Relaxed point defects in Li2ZnSnSe2S2 (P21)

Each is one defect in a periodic cell, named by the atoms that it adds and removes. Nearby atoms may have rearranged, and its site needn't be the most stable one. Unless it was free, the lattice is the bulk crystal's, which may come from another functional.

S in place of one Li atom (Li11S13Se12Sn6Zn6, charge +3), loosely relaxed in r2SCAN:
48
Lattice="6.9023 -6.5336 0.001 -0.0414 -6.5336 8.2151 -6.8609 -6.5336 -8.2161" pbc="T T T"
S -5.58 -7.21 -6.515
Li -0.923 -12.872 -6.266
S -1.163 -10.444 -6.256
Se -2.067 -13.772 -4.229
Se -4.708 -10.427 -4.168
Li -2.316 -9.929 -4.165
Se 2.322 -10.654 -3.985
Se -2.547 -7.156 -3.812
S -4.714 -6.459 -3.733
Li -5.931 -9.642 -2.191
Sn -1.279 -12.852 -2.123
S -1.285 -10.455 -1.999
S 1.012 -7.224 -2.018
S 1.319 -13.527 -1.852
Li 0.951 -9.64 -1.903
S -1.28 -3.911 -1.897
Sn -1.156 -6.267 -1.705
Zn -4.702 -13.105 -0.281
Zn -2.243 -16.407 -0.081
Se -2.314 -13.877 -0.053
Se -4.529 -10.571 -0.14
Zn 2.154 -6.526 -0.058
Se 2.307 -4.044 -0.128
Se 2.349 -10.555 0.008
Se 4.515 -7.245 0.036
Zn -2.171 -9.82 0.059
Zn 4.677 -9.688 0.094
Se -2.281 -7.328 0.286
Zn 2.388 -12.948 0.364
Sn 1.092 -16.356 1.9
S 1.221 -7.234 1.925
Sn 1.118 -3.092 1.936
Li -1.078 -12.937 1.978
S -1.12 -10.548 1.958
S -1.153 -3.898 1.968
S 1.171 -13.935 2.059
Sn 1.139 -9.637 2.092
Li -0.973 -6.302 2.299
Li 2.285 -6.462 3.987
Se 4.515 -13.879 4.117
Se 2.198 -10.486 4.139
Li -1.994 -9.814 4.083
Li 4.635 -9.803 4.082
Li 2.161 -12.976 4.153
S 1.078 -7.179 6.034
Sn 5.678 -12.97 6.129
Li 0.971 -9.583 6.099
S 5.622 -10.544 6.199

S in place of one Li atom (Li11S13Se12Sn6Zn6, charge -1), relaxed in r2SCAN:
48
Lattice="6.9023 -6.5336 0.001 -0.0414 -6.5336 8.2151 -6.8609 -6.5336 -8.2161" pbc="T T T"
S -1.016 -10.52 -6.389
S -5.608 -7.248 -6.318
Li -0.932 -12.915 -6.156
S -1.447 -6.111 -4.621
Li -2.142 -10.323 -4.255
Se 2.221 -10.515 -4.158
Se -2.153 -13.674 -4.071
Se -4.709 -10.573 -4.142
Li -4.745 -6.505 -4.149
Se -2.668 -7.867 -3.722
Li 1.023 -9.599 -2.157
Sn -1.099 -6.293 -2.2
Li -5.897 -9.625 -2.123
S 1.164 -13.735 -1.979
S -1.199 -10.547 -2.008
S 1.165 -7.173 -2.042
Sn -1.115 -12.957 -1.912
S -1.217 -3.866 -1.91
Zn -4.616 -13.052 -0.063
Se -4.502 -10.551 -0.141
Se 2.359 -10.539 -0.116
Zn -2.163 -9.639 -0.103
Zn 2.185 -6.49 -0.088
Se 2.345 -3.995 -0.112
Zn -2.184 -16.265 -0.035
Zn 2.29 -13.072 -0.048
Zn 4.694 -9.741 0.036
Se -2.231 -7.172 0.017
Se 4.556 -7.243 0.049
Se -2.289 -13.81 0.172
S -1.127 -10.304 1.829
S 1.281 -13.797 1.863
Sn 1.137 -9.618 1.948
S 1.294 -7.19 1.919
Sn 1.209 -16.172 1.953
S -1.148 -3.882 1.984
Sn 1.151 -3.131 1.994
Li -0.984 -6.334 2.117
Li 2.207 -13.034 4.007
Se 2.206 -10.454 4.033
Li -2.213 -10.002 4.045
Se 4.672 -13.833 4.094
Li 4.628 -9.69 4.067
Li 2.23 -6.584 4.101
Li 0.978 -9.574 6.05
Sn 5.713 -12.925 6.144
S 5.598 -10.495 6.188
S 1.114 -7.158 6.23

S in place of one Li atom (Li11S13Se12Sn6Zn6, charge -3), loosely relaxed in r2SCAN:
48
Lattice="6.9023 -6.5336 0.001 -0.0414 -6.5336 8.2151 -6.8609 -6.5336 -8.2161" pbc="T T T"
S -0.986 -10.347 -6.265
S -5.612 -7.232 -6.28
Li -0.791 -12.717 -6.087
Se 2.313 -10.667 -4.175
Li -2.145 -9.487 -4.153
Se -4.567 -10.446 -4.096
Se -2.16 -6.956 -4.137
S 0.136 -13.744 -2.853
Sn -2.178 -12.732 -2.472
Li 0.907 -16.096 -2.179
Li 1.111 -9.667 -2.234
S -1.147 -10.297 -2.105
Sn -0.995 -6.382 -2.049
S 1.305 -7.187 -1.932
S -1.112 -3.932 -1.9
S 0.799 -14.057 -0.938
Zn -2.141 -9.783 -0.158
Se -4.501 -10.605 -0.099
Se 2.446 -10.485 -0.075
Zn -2.113 -16.244 -0.016
Zn -4.626 -13.132 0.006
Se 2.391 -4.052 -0.032
Zn 2.412 -12.932 0.122
Zn 4.82 -9.73 0.084
Se -2.204 -7.267 0.057
Zn 2.316 -6.526 0.052
Se -2.349 -13.872 0.172
Se 4.687 -7.259 0.159
S -1.085 -10.508 1.827
S 1.095 -7.252 1.869
Sn 1.299 -16.166 2.028
Li -0.835 -12.964 1.979
Sn 1.16 -9.659 1.999
S -1.053 -3.996 1.982
Sn 1.202 -3.071 2.049
S 1.475 -13.733 2.147
Li -1.065 -6.363 2.098
Se 4.341 -7.326 3.291
Li 4.682 -9.659 3.996
Se -2.178 -7.4 4.033
Li 2.15 -6.453 3.957
Se 2.22 -10.518 4.078
Li -2.208 -10.011 4.054
Li 2.389 -13.064 4.227
Sn 5.72 -13.013 6.14
Li 1.087 -9.534 6.124
S 5.537 -10.565 6.171
S 1.187 -7.099 6.176

S in place of one Li atom (Li11S13Se12Sn6Zn6, charge +2, atomic moments summing to 0.7 μB), relaxed in r2SCAN:
48
Lattice="6.9023 -6.5336 0.001 -0.0414 -6.5336 8.2151 -6.8609 -6.5336 -8.2161" pbc="T T T"
S -5.606 -7.268 -6.261
S -1.064 -10.449 -6.217
Li -0.941 -12.893 -6.134
Se -2.269 -13.751 -4.189
Se -4.653 -10.541 -4.152
Li -2.285 -9.854 -4.156
Se 2.581 -10.244 -4.099
Se -2.382 -6.934 -4.102
S -4.199 -5.837 -3.417
Sn -1.258 -12.978 -2.078
Li -5.948 -9.794 -2.135
S -1.215 -10.544 -2.049
Li 1.009 -9.643 -2.013
S 1.12 -7.222 -2.014
Sn -1.093 -6.312 -1.901
S -1.184 -3.925 -1.895
S 0.956 -13.937 -1.751
Zn -4.799 -13.166 -0.051
Se -4.527 -10.652 -0.131
Se 2.358 -10.607 -0.091
Zn -2.177 -9.817 -0.076
Se 2.343 -4.062 -0.058
Zn -2.202 -16.371 0.011
Se -2.408 -13.883 0.02
Zn 2.146 -13.062 0.047
Se -2.397 -7.336 0.028
Zn 2.185 -6.531 -0.034
Zn 4.698 -9.777 0.074
Se 4.529 -7.305 0.094
Sn 1.173 -16.255 1.888
Li -0.984 -12.87 1.859
S -1.121 -10.49 1.862
S 1.182 -7.262 1.903
S 1.243 -13.842 2.049
Sn 1.158 -9.674 1.971
S -1.172 -3.955 1.999
Sn 1.105 -3.134 1.999
Li -1.075 -6.39 2.074
Se 4.575 -13.832 4.119
Li 2.203 -12.968 4.134
Se 2.145 -10.478 4.085
Li 4.588 -9.799 4.086
Li -1.761 -9.739 4.062
Li 2.098 -6.582 4.064
Sn 5.655 -12.981 6.203
S 5.547 -10.564 6.231
Li 1.035 -9.603 6.152
S 1.047 -7.2 6.188

S in place of one Li atom (Li11S13Se12Sn6Zn6, charge -2, atomic moments summing to 0.6 μB), loosely relaxed in r2SCAN:
48
Lattice="6.9023 -6.5336 0.001 -0.0414 -6.5336 8.2151 -6.8609 -6.5336 -8.2161" pbc="T T T"
S -1.033 -10.321 -6.29
S -5.587 -7.228 -6.257
Li -0.836 -12.731 -6.189
Se 2.268 -10.703 -4.22
Li -2.216 -9.473 -4.202
Se -4.598 -10.462 -4.114
Se -2.236 -6.94 -4.116
S 0.511 -13.672 -2.834
Sn -1.79 -12.77 -2.463
Li 1.098 -9.696 -2.254
S -1.216 -10.297 -2.129
Li -5.931 -9.581 -2.135
Sn -1.025 -6.395 -2.065
S 1.262 -7.225 -1.952
S -1.125 -3.952 -1.919
S 0.865 -14.065 -0.851
Se -4.516 -10.6 -0.092
Se 2.44 -10.513 -0.088
Zn -2.167 -9.793 -0.124
Zn -2.142 -16.268 -0.046
Se -2.371 -13.848 0.02
Zn -4.672 -13.098 0.002
Zn 4.805 -9.737 0.046
Zn 2.27 -6.523 0.01
Se 2.377 -4.041 -0.045
Se -2.169 -7.283 0.074
Se 4.651 -7.251 0.077
Zn 2.471 -12.943 0.239
S -1.1 -10.525 1.834
S 1.135 -7.265 1.878
Sn 1.264 -16.159 2.026
Li -0.884 -12.979 1.988
Sn 1.144 -9.68 1.985
S -1.082 -3.952 1.98
Sn 1.187 -3.071 2.043
Li -1.038 -6.344 2.121
S 1.43 -13.736 2.21
Se 4.351 -7.229 3.472
Li 4.65 -9.658 3.996
Li 2.077 -6.451 3.98
Se 2.221 -10.504 4.068
Li -2.24 -10.048 4.061
Se -2.174 -7.4 4.073
Li 2.385 -13.046 4.257
Sn 5.733 -12.969 6.125
Li 1.06 -9.562 6.113
S 5.571 -10.539 6.154
S 1.152 -7.128 6.195

S in place of one Zn atom (Li12S13Se12Sn6Zn5, charge +2), loosely relaxed in r2SCAN:
48
Lattice="6.9023 -6.5336 0.001 -0.0414 -6.5336 8.2151 -6.8609 -6.5336 -8.2161" pbc="T T T"
S -5.652 -7.326 -6.528
S -1.106 -10.427 -6.239
Li -1.038 -12.79 -6.127
Se -2.058 -13.81 -4.094
Se 2.216 -10.497 -4.14
Se -4.654 -10.428 -4.147
Li -2.181 -9.776 -4.127
Se -2.195 -7.258 -4.084
Li -4.569 -6.474 -4.079
Li 0.934 -16.071 -2.199
Li 0.977 -9.61 -2.132
S 1.222 -13.673 -1.967
Sn -1.048 -12.882 -2.033
S -1.285 -10.489 -1.959
S 1.144 -7.193 -1.983
Sn -1.146 -6.414 -2.01
S -1.264 -3.993 -1.963
Se 2.393 -4.083 -0.152
S -4.838 -13.141 -0.057
Se 2.295 -10.528 -0.077
Se -4.608 -10.298 -0.12
Zn -2.153 -16.338 0.022
Zn 2.223 -13.011 0.012
Zn -2.169 -9.752 0.04
Zn 4.65 -9.837 -0.013
Zn 2.154 -6.594 -0.022
Se -2.126 -13.88 0.108
Se -2.329 -7.268 0.105
Se 4.53 -7.329 0.148
S -1.18 -3.956 1.941
Sn 1.133 -3.395 1.921
S 1.226 -13.684 1.983
S -1.16 -10.408 1.993
Sn 1.136 -9.653 2.036
S 1.258 -7.223 1.997
Sn 1.111 -16.092 2.054
Li -1 -6.386 2.127
Li -0.997 -12.79 2.219
Li 2.404 -6.486 4.038
Li 2.237 -13.015 4.128
Se 2.235 -10.447 4.105
Li -2.28 -9.878 4.116
Li 4.665 -9.799 4.072
Se 4.723 -13.86 4.153
Li 0.939 -9.774 6.101
S 5.594 -10.526 6.238
Sn 5.504 -12.909 6.261
S 1.054 -7.213 6.42

S in place of one Zn atom (Li12S13Se12Sn6Zn5, charge +1, atomic moments summing to 0.7 μB), loosely relaxed in r2SCAN:
48
Lattice="6.9023 -6.5336 0.001 -0.0414 -6.5336 8.2151 -6.8609 -6.5336 -8.2161" pbc="T T T"
S -5.846 -7.402 -6.476
S -1.062 -10.407 -6.254
Li -1.113 -12.77 -6.121
Se 2.231 -10.503 -4.159
Se -2.056 -13.793 -4.06
Se -4.653 -10.514 -4.104
Li -2.174 -9.789 -4.132
Se -2.166 -7.256 -4.131
Li -4.556 -6.465 -4.139
Li 1.019 -9.581 -2.156
Li -5.927 -9.533 -2.157
S 1.274 -13.654 -2.021
Sn -1.013 -12.875 -1.995
S -1.223 -10.466 -1.969
S 1.144 -7.153 -1.982
Sn -1.16 -6.411 -2.036
S -1.284 -3.991 -1.974
Se 2.306 -10.525 -0.081
Se -4.544 -10.317 -0.137
Se 2.416 -4.046 -0.092
Zn -2.105 -16.229 0.025
S -5.022 -13.328 -0.036
Zn 2.242 -13.027 -0.019
Zn 4.664 -9.828 0.001
Zn -2.161 -9.746 0.018
Zn 2.143 -6.547 -0.009
Se -2.038 -13.798 0.136
Se -2.298 -7.256 0.084
Se 4.488 -7.321 0.13
Sn 1.176 -16.107 2.001
S 1.312 -13.691 1.983
S -1.145 -10.4 1.986
Sn 1.142 -9.645 2.029
S 1.245 -7.215 2.006
S -1.197 -3.999 1.954
Sn 1.121 -3.395 1.978
Li -1.02 -6.404 2.138
Li -0.908 -12.794 2.19
Se 4.631 -13.816 4.135
Li 2.217 -12.977 4.129
Se 2.24 -10.42 4.109
Li -2.286 -9.833 4.101
Li 4.677 -9.781 4.08
Li 2.386 -6.55 4.078
Li 0.937 -9.832 6.133
Sn 5.483 -12.89 6.242
S 5.595 -10.503 6.243
S 0.887 -7.348 6.418

S in place of one Sn atom (Li12S13Se12Sn5Zn6, charge +1, atomic moments summing to 0.7 μB), loosely relaxed in r2SCAN:
48
Lattice="6.9023 -6.5336 0.001 -0.0414 -6.5336 8.2151 -6.8609 -6.5336 -8.2161" pbc="T T T"
S -1.122 -10.448 -6.236
S -5.606 -7.223 -6.239
Li -0.997 -12.905 -6.118
Se -2.23 -13.745 -4.087
Se 2.226 -10.476 -4.095
Se -4.626 -10.428 -4.111
Li -2.168 -9.848 -4.089
Li -4.694 -6.481 -4.046
Se -1.951 -7.049 -3.809
Li -5.931 -9.637 -2.116
Li 0.943 -9.555 -2.138
S 1.118 -13.748 -1.977
Sn -1.158 -12.929 -2.012
S 0.991 -6.957 -2.039
S -1.007 -6.292 -1.99
S -1.157 -4.179 -2.017
S -1.254 -10.504 -1.938
Se -4.593 -10.589 -0.086
Se 2.323 -10.566 -0.14
Se 2.341 -3.999 -0.073
Zn -2.188 -16.317 0.014
Zn -4.715 -13.071 -0.025
Zn 2.172 -13.082 -0.046
Zn 4.687 -9.884 0.017
Zn -2.244 -9.791 0.025
Se 4.503 -7.367 0.012
Zn 2.173 -6.456 0.018
Se -2.348 -13.831 0.088
Se -2.444 -7.361 0.271
S 1.22 -13.81 1.932
S -1.121 -10.481 1.937
S 1.221 -7.242 1.946
Sn 1.138 -16.231 2.011
Li -0.957 -12.861 2.046
Sn 1.159 -9.668 1.987
S -1.131 -3.939 1.957
Sn 1.144 -3.11 2.025
Li -1.029 -6.374 2.172
Li 2.243 -13.014 3.981
Se 2.247 -10.505 4.042
Li -2.25 -9.89 4.016
Li 4.665 -9.747 4.081
Li 2.208 -6.468 4.121
Se 4.628 -13.874 4.158
Li 1.059 -9.615 6.052
Sn 5.703 -12.947 6.179
S 5.585 -10.533 6.243
S 1.085 -7.198 6.242

Se in place of one Li atom (Li11S12Se13Sn6Zn6, charge +1), loosely relaxed in r2SCAN:
48
Lattice="6.9023 -6.5336 0.001 -0.0414 -6.5336 8.2151 -6.8609 -6.5336 -8.2161" pbc="T T T"
S -5.657 -7.257 -6.376
S -1.118 -10.478 -6.24
Li -0.957 -12.924 -6.136
Se -4.689 -10.481 -4.165
Li -2.296 -9.838 -4.161
Se -2.218 -13.805 -4.149
Se 2.403 -10.306 -4.065
Se -2.147 -7.132 -4.128
Se -4.294 -6.098 -3.423
Li -5.931 -9.717 -2.157
Sn -1.265 -12.969 -2.041
S -1.273 -10.536 -2.02
Li 0.959 -9.656 -1.982
S 1.154 -7.246 -1.963
S -1.206 -3.955 -1.951
Sn -1.072 -6.349 -1.934
S 0.976 -13.847 -1.693
Zn -4.788 -13.136 -0.122
Se -4.554 -10.611 -0.108
Se 2.346 -10.587 -0.06
Se 2.33 -4.056 -0.097
Zn -2.224 -16.358 -0.007
Zn -2.2 -9.797 -0.028
Zn 4.705 -9.777 0.025
Se 4.572 -7.301 0.049
Zn 2.228 -6.528 -0.02
Se -2.415 -13.862 0.055
Zn 2.179 -13.038 0.128
Se -2.362 -7.313 0.052
Sn 1.12 -16.264 1.926
Li -0.989 -12.855 1.926
S -1.133 -10.466 1.908
S 1.225 -7.25 1.925
S -1.166 -3.954 1.948
Sn 1.156 -9.659 2.018
Sn 1.105 -3.108 1.968
S 1.223 -13.842 2.076
Li -1.015 -6.365 2.104
Li 2.218 -6.482 4.029
Se 4.612 -13.775 4.088
Se 2.179 -10.509 4.095
Li 4.633 -9.823 4.07
Li -1.988 -9.726 4.067
Li 2.213 -13.018 4.166
Li 1.006 -9.594 6.102
S 1.088 -7.178 6.113
Sn 5.699 -12.95 6.151
S 5.588 -10.536 6.236

Se in place of one Li atom (Li11S12Se13Sn6Zn6, charge +3), loosely relaxed in r2SCAN:
48
Lattice="6.9023 -6.5336 0.001 -0.0414 -6.5336 8.2151 -6.8609 -6.5336 -8.2161" pbc="T T T"
S -5.544 -7.148 -6.442
Li -0.947 -12.794 -6.261
S -1.105 -10.41 -6.339
Se -2.09 -13.493 -4.159
Se 2.254 -10.827 -4.158
Li -2.197 -10.375 -4.163
Se -4.734 -9.76 -4.114
Se -4.656 -7.103 -4.085
Se -2.201 -7.397 -3.997
Li 1.088 -9.637 -2.114
Li 0.827 -16.243 -1.95
Sn -1.088 -12.841 -1.992
S 1.08 -7.166 -2.021
S -1.331 -3.942 -1.971
S -1.174 -10.442 -1.946
Sn -1.158 -6.314 -1.833
S 1.181 -13.806 -1.698
Zn -4.571 -12.913 -0.242
Zn -2.2 -16.32 -0.083
Se -4.499 -10.481 -0.13
Se 2.344 -4.051 -0.118
Se -2.32 -13.833 0.001
Se 2.305 -10.572 -0.03
Zn -2.125 -9.759 0.047
Zn 4.618 -9.731 0.01
Zn 2.139 -6.565 -0.028
Se 4.505 -7.266 0.065
Se -2.302 -7.28 0.202
Zn 2.282 -13.005 0.253
Sn 1.05 -3.091 1.806
S -1.187 -3.865 1.946
Sn 1.161 -16.281 1.984
Li -1.027 -12.919 2.02
S -1.155 -10.519 1.982
Sn 1.084 -9.623 2.017
S 1.21 -7.199 1.972
S 1.221 -13.857 2.117
Li -1.009 -6.306 2.236
Li 4.712 -9.569 4.023
Se 4.545 -13.848 4.099
Se 2.253 -10.243 4.123
Li -2.252 -9.833 4.061
Li 2.24 -12.819 4.173
Li 2.267 -7.467 4.202
Sn 5.607 -12.958 6.141
S 5.502 -10.536 6.145
Li 0.886 -9.623 6.134
S 1.006 -7.189 6.279

Se in place of one Li atom (Li11S12Se13Sn6Zn6, charge -1), loosely relaxed in r2SCAN:
48
Lattice="6.9023 -6.5336 0.001 -0.0414 -6.5336 8.2151 -6.8609 -6.5336 -8.2161" pbc="T T T"
S -1.041 -10.536 -6.399
S -5.564 -7.258 -6.304
Li -0.895 -12.926 -6.167
Se -4.687 -10.603 -4.163
Li -2.109 -10.383 -4.224
Li -4.599 -6.477 -4.172
Se -2.129 -13.665 -4.089
Se 2.138 -10.483 -4.126
Se -2.589 -7.928 -3.629
Sn -1.137 -6.308 -2.242
Li -5.85 -9.629 -2.143
Li 0.985 -9.556 -2.123
S 1.15 -7.139 -2.065
S 1.212 -13.736 -2.013
Sn -1.075 -12.985 -1.928
S -1.191 -10.575 -1.949
S -1.245 -3.881 -1.901
Zn -2.195 -16.287 -0.055
Zn -4.616 -13.073 -0.075
Zn 2.321 -13.102 -0.059
Se -4.511 -10.57 -0.122
Se 2.351 -10.55 -0.106
Zn -2.193 -9.66 -0.071
Zn 2.174 -6.488 -0.101
Se 2.334 -3.999 -0.131
Se -2.209 -7.187 0.044
Se 4.551 -7.246 0.05
Se -2.288 -13.838 0.123
Zn 4.689 -9.751 0.055
S 1.27 -13.801 1.84
S -1.148 -10.241 1.926
S 1.296 -7.197 1.913
Sn 1.174 -16.17 1.951
Sn 1.161 -9.623 1.97
S -1.137 -3.882 1.995
Sn 1.166 -3.141 1.991
Li -0.985 -6.341 2.131
Se -1.609 -12.492 3.351
Li 2.161 -13.016 3.991
Se 2.228 -10.448 4.049
Se 4.641 -13.791 4.102
Li -2.316 -9.894 4.133
Li 4.654 -9.682 4.074
Li 2.242 -6.604 4.096
Li 0.95 -9.592 6.045
Sn 5.708 -12.922 6.15
S 5.631 -10.493 6.187
S 1.102 -7.174 6.224

Se in place of one Li atom (Li11S12Se13Sn6Zn6, charge -3), relaxed in r2SCAN:
48
Lattice="6.9023 -6.5336 0.001 -0.0414 -6.5336 8.2151 -6.8609 -6.5336 -8.2161" pbc="T T T"
S -5.587 -7.402 -6.331
S -0.998 -10.539 -6.23
Li -0.855 -12.881 -6.1
Se -2.193 -7.464 -4.212
Se -2.098 -13.731 -4.092
Se -4.687 -10.61 -4.114
Li -2.133 -10 -4.114
Li -4.624 -6.784 -4.06
Se 2.143 -10.875 -3.859
Sn -1.245 -6.388 -2.225
Li -5.874 -9.694 -2.101
Li 1.029 -9.564 -2.146
S 1.095 -7.12 -2.061
S -1.211 -3.949 -2.069
S 1.128 -13.843 -1.85
Sn -1.112 -12.97 -1.937
S -1.162 -10.547 -1.869
Se -4.556 -10.855 -0.369
Zn -4.656 -13.237 -0.143
Zn 2.224 -12.82 -0.065
Se 2.363 -10.37 -0.137
Se -2.413 -7.216 -0.145
Zn 2.153 -6.574 -0.065
Se 2.394 -4.091 -0.119
Zn -2.386 -9.855 -0.023
Zn 4.729 -9.821 -0.048
Zn -2.086 -16.397 0.098
Se -2.336 -13.959 0.07
Se 4.568 -7.308 0.142
S 1.231 -7.202 1.926
S -1.138 -4.066 1.888
S 1.354 -13.458 1.977
Se -0.291 -11.942 2.013
Sn 0.95 -9.695 2.043
Sn 1.156 -3.286 1.977
Sn 1.447 -16.264 2.08
S -1.665 -9.394 2.079
Li -1.148 -6.721 2.072
Li 4.788 -9.755 4.03
Se 2.349 -10.15 4.122
Li 2.236 -6.7 4.101
Li 2.125 -12.648 4.151
Se 4.437 -13.656 4.276
Li -2.603 -9.745 4.25
Li 0.978 -9.717 6.094
S 0.993 -7.333 6.192
Sn 5.678 -12.918 6.259
S 5.644 -10.505 6.259

Se in place of one Li atom (Li11S12Se13Sn6Zn6, charge +2, atomic moments summing to 0.7 μB), loosely relaxed in r2SCAN:
48
Lattice="6.9023 -6.5336 0.001 -0.0414 -6.5336 8.2151 -6.8609 -6.5336 -8.2161" pbc="T T T"
S -5.884 -7.142 -6.554
S -1.1 -10.368 -6.321
Li -1.135 -12.738 -6.172
Se -4.3 -7.095 -4.382
Se -4.608 -9.673 -4.251
Se 2.305 -10.818 -4.23
Se -2.18 -13.487 -4.062
Li -2.129 -10.389 -4.122
Se -1.923 -7.435 -3.976
Li 0.889 -16.169 -2.057
Li 1.106 -9.682 -2.144
S 1.136 -7.203 -1.963
Sn -1.121 -12.871 -1.897
S -1.166 -10.461 -1.896
S -1.295 -3.966 -1.926
Sn -1.106 -6.35 -1.794
S 1.074 -13.803 -1.683
Zn -4.704 -12.944 -0.183
Se -4.531 -10.493 -0.163
Zn -2.212 -16.277 -0.059
Se 2.333 -4.046 -0.131
Se 2.31 -10.582 -0.04
Zn 4.624 -9.764 0.044
Zn 2.181 -6.561 -0.004
Se -2.427 -13.811 0.097
Zn -2.165 -9.763 0.062
Se 4.524 -7.281 0.074
Zn 2.19 -13.043 0.178
Se -2.341 -7.284 0.205
Sn 1.001 -3.048 1.763
Sn 1.184 -16.26 1.967
Li -0.974 -12.935 2.048
S -1.159 -10.517 1.997
Sn 1.086 -9.643 2
S 1.197 -7.218 1.967
S -1.198 -3.922 1.983
S 1.274 -13.842 2.138
Li -1.034 -6.355 2.234
Se 4.533 -13.834 4.133
Se 2.245 -10.27 4.109
Li -2.246 -9.828 4.097
Li 4.706 -9.554 4.055
Li 2.218 -12.85 4.212
Li 2.244 -7.464 4.167
Li 0.898 -9.591 6.118
Sn 5.621 -12.934 6.155
S 5.539 -10.509 6.179
S 1.016 -7.148 6.191

Se in place of one Li atom (Li11S12Se13Sn6Zn6, charge -2, atomic moments summing to 0.7 μB), loosely relaxed in r2SCAN:
48
Lattice="6.9023 -6.5336 0.001 -0.0414 -6.5336 8.2151 -6.8609 -6.5336 -8.2161" pbc="T T T"
S -5.609 -7.366 -6.304
S -1.24 -10.568 -6.246
Li -0.917 -12.924 -6.116
Se -2.235 -7.415 -4.166
Se -2.107 -13.742 -4.084
Se -4.721 -10.62 -4.12
Li -2.243 -9.939 -4.071
Li -4.647 -6.68 -4.097
Se 2.091 -10.708 -4.023
Sn -1.184 -6.413 -2.195
Li -5.868 -9.656 -2.099
Li 0.984 -9.586 -2.127
S 1.135 -7.16 -2.06
S -1.22 -3.975 -2.074
S 1.144 -13.778 -1.903
Sn -1.131 -12.964 -1.938
S -1.229 -10.542 -1.873
Se -4.615 -10.71 -0.181
Se 2.403 -10.421 -0.163
Zn -4.678 -13.153 -0.079
Zn 2.29 -12.872 -0.109
Zn 4.762 -9.815 -0.054
Se -2.33 -7.235 -0.081
Zn 2.166 -6.595 -0.061
Se 2.306 -4.097 -0.136
Zn -2.234 -16.367 0.021
Zn -2.362 -9.786 -0.005
Se -2.362 -13.919 0.08
Se 4.581 -7.31 0.09
S 1.275 -7.295 1.916
S -1.137 -4.041 1.896
Sn 1.088 -16.252 2.038
S 1.59 -13.61 1.974
Se -0.163 -12.082 2.033
Sn 1.059 -9.798 2.04
Sn 1.143 -3.254 1.984
S -1.519 -9.701 2.101
Li -1.045 -6.682 2.095
Li 4.803 -9.756 4.041
Li 2.249 -6.699 4.077
Se 4.514 -13.664 4.221
Li 2.178 -12.694 4.181
Se 2.373 -10.192 4.161
Li -2.57 -9.7 4.247
Li 0.952 -9.644 6.075
Sn 5.712 -12.903 6.227
S 1.057 -7.248 6.215
S 5.646 -10.488 6.267

Se in place of one Zn atom (Li12S12Se13Sn6Zn5, charge +1, atomic moments summing to 0.7 μB), loosely relaxed in r2SCAN:
48
Lattice="6.9023 -6.5336 0.001 -0.0414 -6.5336 8.2151 -6.8609 -6.5336 -8.2161" pbc="T T T"
S -1.053 -10.442 -6.271
S -5.807 -7.429 -6.279
Li -1.085 -12.825 -6.093
Se 2.244 -10.534 -4.179
Se -4.64 -10.552 -4.072
Li -2.168 -9.807 -4.139
Se -2.152 -7.268 -4.125
Li -4.557 -6.506 -4.129
Se -2.118 -13.787 -4.034
Li 0.953 -16.086 -2.17
Li 1.048 -9.586 -2.17
S 1.251 -13.675 -2.014
Sn -1.025 -12.876 -2
S -1.199 -10.467 -1.976
S 1.157 -7.157 -1.978
Sn -1.142 -6.404 -2.039
S -1.275 -3.984 -1.98
Se -4.508 -10.295 -0.163
Se 2.318 -10.531 -0.083
Se 2.389 -4.027 -0.071
Zn -2.136 -16.254 0.029
Se -5.008 -13.166 -0.014
Zn 2.241 -13.03 -0.027
Zn 4.679 -9.826 0.001
Zn -2.112 -9.724 0.008
Zn 2.165 -6.534 -0.009
Se 4.514 -7.316 0.111
Se -2.292 -7.245 0.075
Se -2.055 -13.801 0.15
Sn 1.178 -16.126 1.995
S 1.3 -13.713 1.966
S -1.137 -10.4 1.981
Sn 1.152 -9.645 2.024
S 1.247 -7.216 1.994
S -1.198 -3.996 1.965
Sn 1.12 -3.391 2.032
Li -1.021 -6.401 2.133
Li -0.907 -12.791 2.203
Se 4.581 -13.805 4.1
Li 2.184 -12.98 4.117
Se 2.228 -10.434 4.108
Li -2.283 -9.817 4.093
Li 4.658 -9.775 4.08
Li 2.323 -6.569 4.105
Li 0.939 -9.778 6.127
Sn 5.474 -12.896 6.195
S 5.574 -10.502 6.238
S 0.883 -7.295 6.273

Se in place of one Sn atom (Li12S12Se13Sn5Zn6, charge +2), loosely relaxed in r2SCAN:
48
Lattice="6.9023 -6.5336 0.001 -0.0414 -6.5336 8.2151 -6.8609 -6.5336 -8.2161" pbc="T T T"
S -1.099 -10.415 -6.259
S -5.615 -7.216 -6.257
Li -0.978 -12.869 -6.08
Se -2.242 -13.777 -4.097
Se 2.235 -10.453 -4.126
Se -4.635 -10.428 -4.119
Li -2.184 -9.917 -4.13
Li -4.763 -6.454 -4.091
Se -2.059 -7.125 -3.879
Li -5.932 -9.628 -2.139
Li 0.951 -9.633 -2.15
S 1.129 -13.737 -2.007
Sn -1.168 -12.964 -2.034
S -1.24 -10.533 -1.993
S -1.269 -4.106 -1.964
S 0.999 -7.081 -1.896
Se -1.112 -6.36 -1.944
Zn 2.141 -12.982 -0.113
Se -4.56 -10.563 -0.131
Se 2.319 -10.511 -0.129
Se 2.328 -3.991 -0.076
Zn -2.199 -16.309 0.003
Zn -4.687 -13.066 -0.022
Zn -2.205 -9.86 -0.04
Se -2.323 -7.26 -0.001
Se -2.319 -13.82 0.107
Zn 4.662 -9.799 0.092
Se 4.528 -7.313 0.082
Zn 2.21 -6.427 0.118
S 1.365 -13.793 1.893
S -1.139 -10.423 1.915
Sn 1.164 -16.219 1.967
Li -0.863 -12.835 2.028
Sn 1.161 -9.655 2.019
S 1.211 -7.235 2.008
S -1.14 -3.958 1.971
Sn 1.133 -3.102 2.029
Li -1.033 -6.385 2.21
Li -2.261 -9.952 3.999
Li 2.214 -13.08 4.062
Se 2.204 -10.565 4.062
Li 4.635 -9.781 4.087
Li 2.213 -6.451 4.14
Se 4.625 -13.936 4.247
Li 1.037 -9.611 6.059
Sn 5.732 -12.929 6.229
S 5.585 -10.524 6.239
S 1.104 -7.196 6.256
